Relaxed structures: Hf3Rh on amorphous SiO2

The learned potential PET-MAD made the oxide and the electrode by melting and quenching. DFT then relaxed the atoms toward forces of 0.1 eV/Å.

A periodic stack of oxide and electrode (Hf45O68Rh15Si34), relaxed in r2SCAN:
162
Lattice="10.5 0 0 0 10.5 0 0 0 25.9849" pbc="T T T"
O 5.3 10.33 0.235
O 8.7 3.464 0.26
O 1.949 6.023 0.341
Si 2.488 7.581 0.39
Si 3.028 2.84 0.6
O 4.067 7.937 0.678
O 9.072 9.234 0.705
O 6.672 8.154 0.889
O 6.722 1.839 1.072
Si 5.266 8.959 1.111
O 1.71 8.555 1.438
O 2.323 1.7 1.497
Si 8.143 2.527 1.454
O 3.542 4.043 1.543
Si 8.092 8.347 1.656
O 9.159 1.35 1.973
O 8.828 6.963 2.094
O 7.822 3.485 2.708
O 5.213 9.371 2.706
Si 1.604 9.171 2.948
Si 2.211 1.556 3.108
Si 3.814 4.108 3.125
O 7.683 8.95 3.133
O 0.082 9.777 3.08
Si 9.956 0.779 3.274
O 2.553 10.462 3.338
O 5.367 3.914 3.371
O 9.926 4.946 3.475
O 0.686 1.776 3.601
O 3.508 5.64 3.579
Si 8.929 6.266 3.554
O 3.062 2.785 3.775
Si 6.717 3.259 3.856
O 1.997 7.897 3.874
Si 6.244 9.001 3.925
O 6.558 1.661 4.134
O 7.489 6.025 4.261
O 9.019 0.794 4.608
Si 2.632 6.579 4.559
O 5.514 7.845 4.747
O 9.832 6.874 4.825
Si 0.014 5.339 4.974
O 1.585 5.507 5.125
Si 7.503 0.884 5.176
O 6.718 9.939 5.229
O 7.159 3.76 5.306
Si 7.234 5.332 5.793
O 3.382 7.102 5.918
O 9.974 4.358 6.1
O 5.63 5.751 6.16
Si 5.053 7.354 6.281
O 7.694 1.193 6.765
Hf 9.863 1.102 7.531
Hf 7.191 9.583 7.598
Hf 9.142 4.948 7.835
Hf 2.619 7.779 7.922
Hf 10.074 8.3 8.138
Rh 1.486 10.149 8.272
Hf 4.028 0.254 8.429
Hf 6.084 5.466 8.359
Rh 5.064 8.131 8.453
Hf 1.973 3.043 8.677
Hf 6.936 2.098 8.92
Rh 4.512 3.467 9.094
Rh 7.923 7.506 9.125
Hf 0.69 5.736 9.857
Hf 9.086 10.396 10.046
Hf 9.821 2.85 10.063
Hf 3.596 5.884 10.225
Rh 8.037 4.888 10.345
Rh 1.01 8.356 10.446
Hf 6.23 9.957 10.407
Hf 1.472 0.71 10.684
Hf 4.316 1.69 10.983
Hf 3.495 8.965 10.984
Hf 6.305 7.004 11.132
Hf 5.799 4.138 11.471
Hf 9.26 7.579 11.513
Hf 2.002 3.767 11.609
Hf 7.575 1.583 12.103
Hf 9.463 4.626 12.544
Rh 10.254 2.047 12.634
Hf 1.535 6.565 12.767
Hf 4.402 7.1 13.185
Hf 10.259 9.957 13.241
Hf 5.078 10.435 13.303
Hf 2.301 1.595 13.622
Hf 7.42 8.798 13.568
Rh 5.979 2.462 13.88
Hf 3.942 4.153 14.034
Hf 6.947 5.712 13.95
Hf 2.493 9.178 14.076
Hf 9.696 7.156 14.574
Hf 0.989 4.156 14.683
Hf 8.862 2.156 14.905
Rh 5.04 8.432 15.642
Rh 3.987 1.013 15.693
Rh 8.533 4.778 15.787
Hf 2.807 6.488 15.803
Rh 5.229 5.557 15.882
Hf 6.531 0.127 15.982
Hf 0.872 0.544 16.085
Rh 1.106 8.364 16.17
Rh 8.966 9.693 16.174
Hf 6.335 3.213 16.328
Hf 7.4 7.39 16.513
Hf 2.836 3.072 16.703
Rh 0.053 2.924 16.891
Hf 10.417 5.602 17.178
Hf 3.372 9.506 17.241
Hf 8.716 1.297 17.864
Hf 10.167 8.517 18.219
O 3.845 9.909 19.602
O 8.102 1.302 19.759
O 0.906 8.591 19.827
O 3.538 2.204 19.931
O 4.929 4.657 20.026
O 5.34 7.455 20.035
Si 3.225 0.72 20.541
Si 5.017 9.016 20.462
O 6.218 10.136 20.504
Si 4.587 3.21 20.747
Si 8.629 8.744 20.72
O 1.672 0.404 20.823
Si 6.964 1.101 20.848
O 5.96 2.373 20.863
Si 5.186 6.036 20.901
Si 0.826 9.517 21.12
O 9.738 9.722 21.485
O 4.076 0.734 21.946
O 6.455 5.7 21.909
O 3.889 6.132 21.887
O 7.525 8.393 21.888
O 4.313 8.763 21.905
O 3.857 3.563 22.166
O 7.627 0.994 22.34
O 1.432 8.87 22.48
Si 3.725 4.958 23.007
Si 4.347 9.989 22.972
Si 7.006 8.629 23.415
Si 6.417 5.751 23.564
O 5.86 9.808 23.57
O 8.746 2.985 23.68
Si 7.87 1.622 23.806
O 2.332 5.172 23.78
O 5.025 5.022 24.01
O 6.263 7.31 23.952
Si 1.715 9.233 24.018
O 3.123 10.093 24.033
O 7.73 5.203 24.35
O 8.371 8.803 24.25
O 6.406 1.793 24.5
O 0.372 9.821 24.732
Si 8.917 4.167 24.79
O 10.376 4.912 24.828
O 2.118 7.934 24.848
O 8.709 0.731 24.881
Si 1.486 4.946 25.154
Si 9.3 9.759 25.157
O 1.905 3.449 25.613
O 4.296 2.205 25.831
Si 5.685 1.389 25.902

A periodic stack of oxide and electrode (Hf45O68Rh15Si34), relaxed in r2SCAN:
162
Lattice="10.5 0 0 0 10.5 0 0 0 26.7005" pbc="T T T"
O 3.808 0.649 0.021
O 1.322 6.12 0.032
O 2.768 3.922 0.463
O 5.248 9.001 0.675
O 9.987 7.895 0.865
Si 6.626 8.266 1.054
O 7.819 9.353 1.19
Si 4.182 10.095 1.159
Si 0.436 6.651 1.297
O 10.126 0.033 1.523
O 2.84 9.277 1.546
Si 9.331 9.134 1.715
O 1.754 1.701 1.758
Si 2.546 3.136 1.884
O 10.082 5.388 1.882
Si 0.282 1.267 2.34
O 9.938 2.675 2.335
O 4.894 0.389 2.375
O 6.46 7.437 2.438
O 1.375 7.255 2.477
O 3.963 2.849 2.606
Si 2.657 8.186 2.733
O 1.612 4.063 2.837
Si 10.482 4.135 2.846
O 3.918 7.203 2.816
O 9.26 8.72 3.256
Si 4.719 1.638 3.379
Si 5.334 7.214 3.622
O 0.411 0.708 3.86
O 6.137 2.172 3.953
O 2.506 9.107 4.062
O 9.948 4.376 4.341
O 5.53 5.889 4.48
O 3.777 1.028 4.581
O 5.217 8.435 4.696
O 8.87 6.706 4.803
Si 8.988 8.339 4.797
Si 3.035 10.194 5.111
O 7.504 4.253 5.261
Si 8.91 5.16 5.302
Si 0.223 0.204 5.388
Si 6.656 2.81 5.37
O 7.724 9.035 5.467
O 10.27 9.119 5.556
O 1.749 0.181 6.013
O 5.258 3.275 6.098
O 9.902 1.302 6.182
O 7.46 1.737 6.224
Hf 5.464 5.366 6.412
Si 5.019 8.283 6.377
O 3.826 9.533 6.369
O 9.457 5.207 6.827
Si 8.728 1.607 7.366
Hf 7.466 9.014 7.45
Hf 3.697 2.876 7.566
Hf 0.478 4.53 8.108
Rh 3.424 5.222 8.096
Hf 2.59 9.793 8.168
Hf 10.192 8.397 8.372
Hf 8.103 5.975 8.478
Hf 5.411 7.367 8.824
Rh 8.832 0.029 9.102
Hf 2.234 7.113 9.413
Hf 0.621 1.473 9.524
Rh 3.316 1.313 9.556
Hf 6.15 0.664 9.671
Hf 8.531 3.164 9.695
Hf 5.536 3.986 9.657
Hf 2.481 4.06 10.55
Hf 10.281 6.005 10.617
Hf 7.873 8.393 10.685
Rh 4.32 6.016 10.789
Hf 3.92 9.276 10.834
Hf 0.862 9.239 10.972
Rh 0.091 3.317 11.204
Rh 6.746 2.449 11.576
Hf 7.22 5.465 11.598
Hf 8.793 0.573 11.96
Hf 4.098 1.618 12.067
Rh 6.276 10.144 12.13
Hf 5.364 7.574 12.61
Hf 2.257 6.812 12.658
Hf 1.032 1.143 12.901
Rh 9.348 6.36 12.978
Hf 4.519 4.587 13.24
Hf 8.896 3.564 13.295
Hf 1.387 4.032 13.531
Hf 10.411 8.791 13.799
Hf 2.904 9.506 13.803
Hf 6.311 2.411 14.236
Rh 6.892 5.2 14.418
Hf 7.694 7.86 14.486
Hf 5.558 10.09 14.643
Hf 3.353 1.997 14.898
Hf 8.58 0.427 15.204
Hf 4.716 7.217 15.347
Rh 10.305 2.67 15.35
Rh 2.542 5.241 15.4
Hf 10.17 5.874 15.404
Rh 1.642 7.958 15.754
Hf 1.048 0.398 16.069
Hf 8.017 3.669 16.442
Hf 4.882 4.261 16.477
Rh 5.865 1.614 16.593
Rh 7.695 6.495 16.775
Hf 9.674 8.503 16.829
Hf 1.371 3.508 17.115
Hf 3.784 9.473 17.052
Hf 6.813 9.589 17.254
Rh 3.121 1.679 17.381
Hf 2.776 6.554 17.543
Hf 5.632 6.912 18.206
O 0.436 3.371 19.169
O 8.639 4.49 20.204
O 6.113 5.971 20.243
O 5.078 1.075 20.351
Si 0.972 2.228 20.362
O 2.569 2.337 20.384
Si 10.243 4.332 20.385
O 0.437 0.707 20.493
O 0.219 8.464 20.517
O 4.768 3.741 20.826
O 0.358 5.792 20.769
Si 4.082 2.293 20.899
Si 7.654 5.607 20.863
O 8.53 6.935 21.1
Si 10.143 7.156 21.308
Si 0.352 9.858 21.394
O 0.233 3.209 21.47
Si 5.39 5.047 21.508
Si 5.078 0.408 21.864
O 4.312 9.488 21.996
O 6.9 4.887 22.147
O 1.682 9.735 22.321
O 9.475 9.799 22.301
O 4.092 1.637 22.413
O 4.325 5.647 22.534
O 6.478 0.404 22.669
O 10.321 7.471 22.916
Si 3.057 9.239 23.019
O 2.993 7.679 23.433
Si 9.396 8.691 23.538
O 0.155 1.655 23.7
Si 4.004 6.497 23.899
O 8.012 7.938 23.935
Si 6.603 0.525 24.301
O 5.434 7.125 24.343
O 3.385 10.068 24.362
O 8.088 1.088 24.671
Si 9.696 0.806 24.779
O 5.331 1.41 24.806
O 9.885 9.666 24.765
O 2.603 1.981 24.885
Si 1.034 2.359 24.936
Si 6.694 7.98 24.907
O 6.358 9.563 24.938
O 3.271 5.562 25.021
Si 3.796 0.926 25.143
O 1.079 3.974 25.155
O 0.021 1.566 26.009
Si 2.13 4.907 26.015
O 6.98 7.413 26.401

A periodic stack of oxide and electrode (Hf45O68Rh15Si34), relaxed in r2SCAN:
162
Lattice="10.5 0 0 0 10.5 0 0 0 27.5291" pbc="T T T"
O 1.234 4.937 0.001
Si 0.172 6.182 0.052
O 1.061 7.503 0.246
O 3.703 3.995 0.614
Si 3.894 2.377 0.745
O 5.712 7.755 0.755
O 1.868 9.917 0.803
Si 1.308 0.908 1.077
O 9.583 6.2 1.246
O 2.536 1.865 1.453
O 5.163 1.885 1.603
O 6.486 10.05 1.948
Si 6.201 8.448 2.158
O 0.295 0.895 2.324
O 7.585 7.625 2.48
Si 8.832 6.617 2.618
Si 5.782 0.835 2.685
O 8.4 5.169 3.254
O 5.101 8.364 3.344
O 6.91 1.674 3.516
O 10.28 3.197 3.496
O 4.684 0.313 3.723
Si 0.106 1.612 3.748
O 9.873 7.288 3.674
Si 9.287 4.239 4.229
O 9.272 0.984 4.436
Si 4.47 9.368 4.564
O 1.39 1.421 4.706
Si 7.882 1.728 4.78
O 1.616 6.859 4.939
O 2.829 9.706 4.9
O 8.263 3.327 5.14
Si 0.001 6.764 5.076
O 10.113 5.183 5.233
O 4.156 7.793 5.517
Si 1.966 0.283 5.745
O 5.553 9.626 5.846
Si 2.744 7.168 6.05
O 7.337 1.366 6.245
O 9.836 7.492 6.375
O 0.632 10.418 6.657
Si 5.461 8.165 6.902
O 2.848 0.899 6.971
O 3.247 5.928 6.967
O 1.979 8.068 7.185
Hf 7.972 7.077 7.407
Hf 7.924 3.115 7.51
Hf 7.088 10.243 7.634
Hf 5.04 5.156 7.848
Hf 0.179 8.879 8.037
Hf 1.064 1.56 8.275
Hf 3.984 0.27 8.661
Si 3.496 3.107 8.7
Hf 2.694 7.012 8.867
Rh 8.619 1.472 9.186
Hf 10.055 5.83 9.352
Hf 5.546 7.782 9.495
Rh 1.763 4.516 9.6
Hf 5.851 2.487 9.823
Hf 7.285 5.102 9.87
Hf 8.395 8.374 10.057
Rh 2.365 9.745 10.202
Rh 6.643 10.357 10.195
Hf 10.406 0.229 10.723
Hf 9.829 3.25 10.742
Hf 4.261 5.046 10.728
Hf 2.397 2.089 10.945
Hf 0.741 7.842 11.111
Hf 4.79 0.373 11.863
Rh 6.207 6.823 11.911
Hf 3.709 7.923 11.944
Hf 7.902 1.424 12.083
Hf 1.369 4.945 12.171
Hf 9.078 6.255 12.316
Hf 6.045 3.926 12.759
Rh 6.588 9.382 13.053
Hf 2.101 10.335 13.052
Hf 9.241 9.279 13.297
Hf 0.347 1.986 13.624
Hf 3.487 2.549 13.741
Hf 3.749 5.692 14.104
Hf 8.65 3.926 14.155
Hf 1.48 7.675 14.161
Hf 6.722 6.637 14.43
Hf 6.369 1.536 14.555
Hf 4.395 9.178 14.613
Rh 0.904 4.926 14.735
Rh 8.796 1.442 15.466
Hf 9.512 7.005 15.493
Hf 7.268 9.38 15.763
Hf 5.439 4.145 15.987
Hf 2.49 0.804 16.098
Rh 2.784 3.365 16.078
Hf 10.4 9.955 16.064
Rh 4.927 7.115 16.333
Rh 5.019 0.939 16.543
Hf 0.09 3.093 16.593
Rh 7.929 4.106 16.637
Rh 2.149 8.575 16.689
Hf 2.094 5.891 16.826
Hf 7.349 6.809 17.484
Rh 10.065 5.546 17.576
Hf 7.219 1.673 17.803
Hf 4.542 9.181 17.757
Rh 8.678 9.418 17.928
Hf 0.154 7.894 18.485
O 6.715 1.7 19.74
Si 9.388 0.122 19.87
O 10.062 1.671 20.136
O 0.109 9.489 20.43
O 0.303 6.934 20.656
O 0.689 4.094 20.798
O 5.634 10.021 20.877
Si 6.779 0.734 21.015
O 8.272 0.086 21.113
Si 10.464 2.685 21.326
Si 0.805 5.557 21.495
Si 0.151 8.343 21.574
O 2.33 5.981 21.896
O 4.05 8.085 21.907
Si 5.244 9.144 22.202
O 0.977 1.889 22.342
O 9.252 3.237 22.315
O 9.273 8.277 22.338
O 6.478 1.424 22.479
O 1.472 8.377 22.507
Si 2.771 7.381 22.626
O 6.596 8.361 22.638
O 10.344 5.55 22.816
Si 8.044 8.383 23.356
O 4.769 10.193 23.361
Si 9.686 4.237 23.549
Si 5.596 1.05 23.788
Si 0.917 1.998 23.961
O 4.702 2.327 24.23
O 3.117 7.067 24.161
O 8.239 9.702 24.247
O 0.404 3.498 24.332
O 8.12 7.109 24.308
O 10.371 0.979 24.627
O 2.314 1.616 24.646
O 8.526 4.637 24.612
O 6.377 0.687 25.164
Si 3.523 2.424 25.333
Si 8.416 6.044 25.455
Si 7.58 10.232 25.629
O 2.976 3.914 25.651
Si 3.604 7.416 25.658
O 5.186 7.692 25.653
Si 10.223 0.515 26.162
O 9.848 6.23 26.186
O 2.795 8.706 26.185
O 0.27 9.494 26.282
O 8.648 0.586 26.484
O 7.229 6.276 26.557
O 7.223 8.965 26.556
O 3.365 6.214 26.697
O 3.975 1.778 26.755
Si 6.336 7.64 26.791
Si 2.786 4.76 27.03
Si 1.508 8.897 27.137
O 0.54 1.409 27.253

A periodic stack of oxide and electrode (Hf45O68Rh15Si34), relaxed in r2SCAN:
162
Lattice="10.5 0 0 0 10.5 0 0 0 25.7433" pbc="T T T"
Si 7.873 3.98 0.244
O 6.581 4.941 0.209
O 3.794 8.573 0.205
O 0.537 2.836 0.72
Si 5.076 5.286 0.696
O 9.145 4.682 0.957
O 8.921 9.127 1.025
O 3.002 2.156 1.143
O 7.505 2.632 1.05
O 1.187 5.25 1.546
O 5.027 6.664 1.532
Si 0.027 4.12 1.582
O 4.562 4.145 1.702
Si 4.01 7.908 1.694
O 5.354 1.707 2.245
Si 4.072 2.708 2.216
O 2.599 7.367 2.271
O 10.478 7.431 2.316
Si 9.763 8.871 2.377
Si 6.86 2.255 2.468
Si 1.276 6.514 2.575
O 0.381 10.028 2.631
O 4.654 9.01 2.674
O 7.821 1.171 3.19
O 10.243 3.814 3.171
O 6.729 3.568 3.462
O 8.742 8.971 3.61
O 3.513 2.884 3.733
O 1.18 5.831 4.065
O 1.973 0.925 4.221
Si 0.719 10.418 4.18
Si 5.002 9.003 4.262
Si 0.382 4.48 4.527
O 6.452 8.387 4.568
Si 8.462 1.187 4.692
O 8.414 6.617 4.706
O 4.971 0.053 4.82
O 9.977 0.765 4.803
Si 8.027 8.191 4.826
Si 2.541 2.28 4.883
O 3.894 8.103 4.978
Si 6.954 3.454 5.062
O 0.914 9.118 5.076
O 8.372 2.708 5.237
O 1.37 3.378 5.176
O 7.419 0.402 5.661
O 5.774 2.495 5.705
O 9.86 4.812 5.774
Si 5.884 0.838 5.886
O 7.031 4.821 5.903
Si 8.485 5.763 6.106
O 8.578 8.646 6.276
O 3.081 2.015 6.41
Si 3.582 8.075 6.638
Hf 0.966 8.8 7.037
O 5.368 0.711 7.412
Hf 2.582 6.029 7.936
Hf 4.574 2.863 7.963
Hf 1.522 2.072 8.075
Hf 8.385 7.901 8.138
Hf 3.551 10.295 8.194
Hf 9.898 4.669 8.316
Hf 6.858 5.152 8.25
Rh 0.269 7.036 8.802
Hf 5.274 7.671 8.774
Rh 8 2.919 9.199
Hf 9.087 0.492 9.516
Hf 6.138 0.613 9.52
Rh 4.25 4.908 9.575
Hf 1.223 9.889 9.914
Rh 0.188 2.504 10.121
Rh 2.652 7.456 10.129
Rh 7.894 6.447 10.315
Hf 3.295 1.812 10.5
Hf 1.656 4.808 10.529
Hf 6.057 3.388 10.753
Hf 4.291 9.312 10.985
Hf 10.21 7.351 11.398
Hf 7.293 8.901 11.411
Hf 9.012 4.36 11.49
Hf 5.445 6.339 11.621
Rh 8.139 1.592 11.856
Rh 2.209 9.685 12.489
Hf 10.264 0.171 12.551
Hf 5.795 0.949 12.557
Hf 1.167 2.867 12.651
Hf 2.629 6.998 12.765
Hf 3.804 3.996 12.94
Hf 7.799 6.683 13.563
Hf 6.635 3.645 13.715
Rh 9.844 8.481 13.823
Hf 5.098 8.575 13.82
Hf 0.122 5.546 13.851
Hf 3.263 1.093 14.066
Hf 9.421 2.693 14.38
Hf 7.787 10.115 14.426
Hf 5.045 5.769 15.091
Hf 1.696 8.996 15.131
Rh 1.099 1.539 15.521
Hf 2.059 3.869 15.453
Rh 2.536 6.533 15.618
Rh 4.983 10.399 15.807
Hf 7.846 4.851 16.117
Rh 6.486 7.746 16.14
Hf 5.334 2.463 16.226
Hf 9.206 7.739 16.259
Rh 7.928 2 16.449
Rh 10.438 5.403 16.62
Hf 9.962 10.492 16.578
Hf 4.014 8.245 17.075
Hf 7.03 9.979 17.324
Hf 2.711 0.652 17.382
Hf 10.118 3.071 17.479
O 4.19 2.233 18.031
Hf 2.102 5.652 18.039
Hf 1.144 8.565 18.157
O 5.607 4.371 18.604
Si 4.325 3.406 19.129
O 2.821 4.052 19.448
O 10.474 3.131 19.729
O 7.811 3.094 19.812
Si 1.701 2.593 20.029
Si 6.466 3.996 19.985
O 0.383 9.031 20.366
Si 9.15 2.537 20.541
O 5.178 3.095 20.526
O 9.398 0.924 20.561
O 8.933 6.942 20.701
O 6.788 5.348 20.802
Si 10.033 7.924 21.337
Si 10.249 10.315 21.345
Si 7.738 6.334 21.65
O 1.715 2.925 21.657
O 8.976 2.968 22.067
O 9.302 9.201 22.087
O 6.964 7.594 22.302
O 0.471 7.144 22.39
O 0.744 0.427 22.476
O 2.753 4.989 22.826
O 8.447 5.484 22.82
Si 1.715 3.764 23.033
Si 9.131 4.079 23.222
O 0.214 4.271 23.397
O 3.606 7.332 23.527
Si 6.585 8.407 23.65
O 5.223 9.357 23.564
Si 0.718 7.515 23.972
O 1.494 8.942 24.012
Si 0.881 10.431 24.048
Si 3.032 5.941 24.095
O 2.256 3.117 24.42
O 7.705 9.254 24.381
O 8.35 3.537 24.511
Si 4.479 8.248 24.526
O 1.579 6.373 24.707
O 5.893 7.401 24.743
O 9.81 7.725 24.733
O 9.916 10.409 24.705
O 1.759 0.793 25.061
O 4.02 5.326 25.201
Si 9.078 9.116 25.176
Si 1.88 2.253 25.74

A periodic stack of oxide and electrode (Hf45O68Rh15Si34), relaxed in r2SCAN:
162
Lattice="10.5 0 0 0 10.5 0 0 0 26.8756" pbc="T T T"
O 5.569 4.451 0.112
Si 0.524 5.892 0.117
O 1.094 1.717 0.511
Si 0.119 3.03 0.647
O 7.14 9.663 0.738
O 4.647 7.832 0.796
O 0.714 9.624 0.905
O 0.642 4.512 0.961
O 0.203 7.064 1.178
Si 5.496 5.027 1.595
O 9.45 2.748 1.758
O 6.773 6.093 1.797
O 4.03 5.646 1.918
Si 0.915 8.332 1.869
Si 3.907 7.262 2.113
O 2.436 7.894 2.159
Si 7.301 9.983 2.323
O 8.841 10.456 2.56
O 6.196 0.596 2.817
O 6.036 4.13 2.876
Si 7.172 5.296 3.198
Si 9.415 3.301 3.294
O 8.65 4.72 3.349
O 7.066 8.689 3.286
O 0.231 8.757 3.27
O 0.733 0.88 3.498
O 4.674 7.636 3.484
Si 10.099 10.213 3.579
O 0.451 3.483 3.746
Si 6.116 7.757 4.203
Si 5.738 0.79 4.385
Si 1.172 2.18 4.409
O 8.72 2.295 4.359
O 2.748 2.423 4.355
O 6.843 6.314 4.408
O 4.607 10.204 4.83
O 5.181 2.211 4.902
O 9.532 10.304 5.09
O 7.097 0.516 5.226
Si 8.579 1.08 5.439
Si 3.758 2.597 5.617
O 5.911 8.279 5.754
O 0.697 2.055 5.942
O 3.847 4.099 6.197
Si 4.546 9.377 6.291
O 3.24 1.624 6.851
O 8.841 1.486 6.987
O 5.718 10.317 7.245
Hf 6.868 8.19 7.716
Si 5.823 1.494 7.81
Hf 0.103 2.557 7.784
Hf 4.272 5.14 7.812
Hf 2.099 10.479 7.938
Rh 3.371 8.317 8.089
Hf 8.301 0.66 8.828
Rh 6.688 5.83 8.772
Hf 3.378 2.282 9.01
Hf 9.32 5.462 9.16
Hf 10.365 8.875 9.441
Hf 5.015 10.158 9.462
Hf 6.51 3.147 9.572
Rh 1.211 3.978 9.632
Hf 1.891 6.449 9.682
Hf 4.805 7.28 9.928
Rh 9.075 2.979 10.303
Hf 0.556 1.162 10.441
Hf 7.473 8.622 10.513
Hf 4.182 4.547 10.858
Hf 2.421 9.289 11.248
Hf 7.122 5.667 11.321
Rh 10.108 7.191 11.265
Rh 5.518 9.633 11.946
Hf 7.757 0.862 12.131
Rh 9.913 9.864 12.103
Hf 4.533 1.616 12.16
Hf 1.997 3.224 12.218
Hf 9.999 4.856 12.186
Rh 6.949 3.279 12.404
Hf 2.271 6.198 12.696
Hf 5.149 7.198 12.907
Hf 8.176 8.137 13.244
Hf 1.2 0.522 13.711
Hf 4.471 4.338 13.833
Rh 3.248 9.027 13.822
Hf 9.575 2.608 14.17
Hf 7.405 5.195 14.236
Hf 0.616 8.186 14.323
Hf 5.66 9.95 14.541
Rh 9.976 5.854 14.733
Hf 3.428 1.836 15.035
Hf 1.482 4.253 15.094
Hf 8.793 10.426 15.204
Hf 6.529 2.258 15.257
Rh 2.817 6.571 15.53
Hf 5.288 7.17 15.985
Hf 8.407 7.623 16.186
Hf 2.992 9.481 16.318
Rh 6.443 4.969 16.648
Hf 9.181 4.302 16.694
Rh 0.469 9.45 16.66
Hf 0.744 1.642 16.778
Hf 3.935 4.182 16.882
Rh 4.713 1.409 17.167
Hf 6.574 10.122 17.317
Hf 0.857 6.842 17.407
Rh 8.616 1.564 17.512
Hf 6.6 3.018 18.312
Hf 9.192 9.411 18.403
Hf 7.444 6.276 18.591
Si 9.759 3.134 19.1
O 1.408 6.646 19.296
O 0.712 2.421 19.675
O 6.79 4.551 19.763
O 9.086 3.571 20.643
Si 1.647 6.692 20.874
Si 7.814 4.487 21.023
O 1.996 0.432 21.131
Si 1.002 1.747 21.123
O 8.23 6.104 21.079
O 9.138 8.609 21.197
O 2.579 5.412 21.314
O 2.245 8.18 21.283
O 10.039 0.981 21.447
O 0.251 6.532 21.711
Si 9.261 7.086 21.919
Si 1.915 9.576 22.042
Si 9.543 10.033 22.026
O 1.666 2.943 22.088
O 6.946 4.006 22.285
O 4.236 3.557 22.412
Si 2.712 4.202 22.409
O 0.404 9.485 22.721
O 8.123 10.293 22.74
Si 5.713 3.253 23.046
O 6.15 1.66 23.107
O 2.847 9.794 23.348
O 8.842 6.961 23.487
Si 7.428 0.863 23.734
O 2.445 5.01 23.832
O 8.603 1.93 24.114
O 1.794 7.68 24.413
O 5.692 3.836 24.536
Si 2.561 6.283 24.845
Si 2.249 9.236 24.754
O 7.115 0.076 25.114
Si 8.639 6.694 25.104
O 4.104 6.691 25.174
O 7.465 5.584 25.391
O 1.161 10.287 25.356
O 5.953 8.396 25.546
Si 8.846 2.154 25.697
O 8.429 8.186 25.748
Si 6.627 4.233 25.784
O 9.949 6.042 25.791
O 3.429 9.159 25.847
O 10.032 3.192 26.006
Si 4.519 7.986 26.078
Si 7.219 9.242 26.053
O 7.511 2.928 26.227
O 1.978 5.956 26.309
O 9.418 0.748 26.382
Si 0.486 0.331 26.737
